Relaxed structures: GaAs0.375Sb0.625/In0.4375Al0.375Ga0.1875As0.75Sb0.25 on GaAs0.375Sb0.625(001)

Each layer is strained to the substrate's lattice, and an alloy is one quasirandom cell.

Bulk In0.4375Al0.375Ga0.1875As0.75Sb0.25, strained in its (001) plane (6 Al, 12 As, 3 Ga, 7 In and 4 Sb atoms), relaxed in r2SCAN+rVV10:
32
Lattice="8.3962 0 0 0 8.3962 0 0 0 11.9582" pbc="T T T"
Al 0.079 4.241 0.623
In 0.006 8.341 0.74
In 4.101 4.247 0.81
In 4.199 8.33 0.937
As 1.937 4.301 2.269
Sb 6.428 4.298 2.273
As 2.049 8.302 2.388
As 6.347 8.294 2.416
In 2.041 2.122 3.786
Ga 2.034 6.29 3.784
In 6.335 2.06 3.894
Al 6.329 6.352 3.889
As 4.167 6.226 5.149
As 4.154 2.179 5.346
As 0.007 6.323 5.262
As 0.033 2.076 5.461
Al 0.078 4.248 6.635
Al 4.106 4.257 6.656
Al 0.009 8.348 6.724
In 4.206 8.345 6.772
Sb 6.317 4.205 8.146
As 2.069 4.309 8.064
As 1.968 8.293 8.157
As 6.45 8.383 8.243
In 1.998 2.115 9.563
Ga 1.985 6.29 9.556
Al 6.449 2.023 9.678
Ga 6.429 6.351 9.654
Sb 4.175 6.338 10.997
Sb 4.268 2.047 11.139
As 0.042 6.223 11.091
As 8.357 2.165 11.231

A superlattice of the two layers (8 Al, 30 As, 28 Ga, 12 In and 18 Sb atoms), relaxed in r2SCAN:
96
Lattice="8.3962 0 0 0 8.3962 0 0 0 35.7505" pbc="T T T"
Ga 4.062 -0.001 0.744
Ga 4.092 4.213 0.749
Ga 0.103 4.238 0.836
Ga 0.128 8.362 0.845
Sb 6.267 4.212 2.243
Sb 6.263 8.387 2.221
As 2.127 4.21 2.26
As 2.129 8.39 2.283
Ga 2.174 6.294 3.643
Ga 2.113 2.106 3.663
Ga 6.283 2.096 3.782
Ga 6.186 6.305 3.777
As 0.019 2.101 5.097
As 4.175 2.101 5.109
As 4.154 6.298 5.141
Sb 0.011 6.299 5.177
Ga 4.177 0.012 6.491
Ga 4.179 4.189 6.491
Ga 0.008 0.134 6.593
Ga 0.006 4.067 6.595
Sb 2.127 0.044 8.112
Sb 6.26 0.041 8.115
Sb 2.128 4.156 8.114
Sb 6.258 4.159 8.116
Ga 2.099 6.3 9.604
Ga 6.298 6.298 9.648
Ga 2.21 2.098 9.722
Ga 6.175 2.101 9.757
Sb 0.022 2.103 11.189
As 4.164 2.096 11.205
Sb 0.031 6.296 11.203
Sb 4.172 6.303 11.199
Ga 4.123 0.114 12.682
Ga 4.111 4.087 12.663
Ga 0.095 0.015 12.76
Ga 0.108 4.185 12.77
As 2.129 0.046 14.154
Sb 6.29 0.051 14.213
As 2.146 4.159 14.171
Sb 6.273 4.151 14.179
Ga 2.191 6.315 15.471
Ga 2.105 2.089 15.624
Ga 6.182 6.284 15.663
Ga 6.319 2.12 15.832
Sb 0.047 6.23 17.015
As 4.131 6.312 16.986
As 4.151 2.073 17.063
As 0.076 2.156 17.138
Al 0.145 4.132 18.604
In 4.075 4.219 18.56
In 4.181 8.358 18.643
In 0.017 0.032 18.714
Sb 6.383 4.267 20.099
As 2.012 4.276 20.188
As 2.12 8.311 20.26
As 6.274 8.322 20.252
In 2.093 2.104 21.698
Ga 2.068 6.296 21.661
Al 6.311 6.351 21.708
In 6.294 2.063 21.775
As 4.186 6.224 23.038
As -0.001 6.325 23.099
As 0.026 2.07 23.31
As 4.165 2.174 23.289
Al 0.076 4.248 24.494
Al 4.111 4.265 24.561
Al 0.004 8.344 24.59
In 4.213 8.329 24.684
As 2.059 4.311 25.948
Sb 6.33 4.208 26.035
As 1.957 8.291 26.046
As 6.464 8.381 26.136
In 1.997 2.117 27.466
Ga 1.978 6.287 27.453
Ga 6.437 6.35 27.548
Al 6.456 2.024 27.57
Sb 4.179 6.337 28.889
Sb 4.279 2.041 29.042
As 0.036 6.219 28.995
As 8.35 2.171 29.14
Al 0.06 4.247 30.502
In 0.001 8.335 30.601
In 4.121 4.248 30.669
In 4.203 8.32 30.809
As 1.945 4.314 32.107
Sb 6.421 4.314 32.192
As 2.04 8.295 32.247
As 6.355 8.277 32.3
In 2.025 2.139 33.61
Ga 2.042 6.279 33.652
In 6.337 2.041 33.779
Al 6.32 6.369 33.829
As 4.121 6.299 35.079
As 4.12 2.108 35.18
As 0.053 6.307 35.164
As 0.055 2.096 35.322
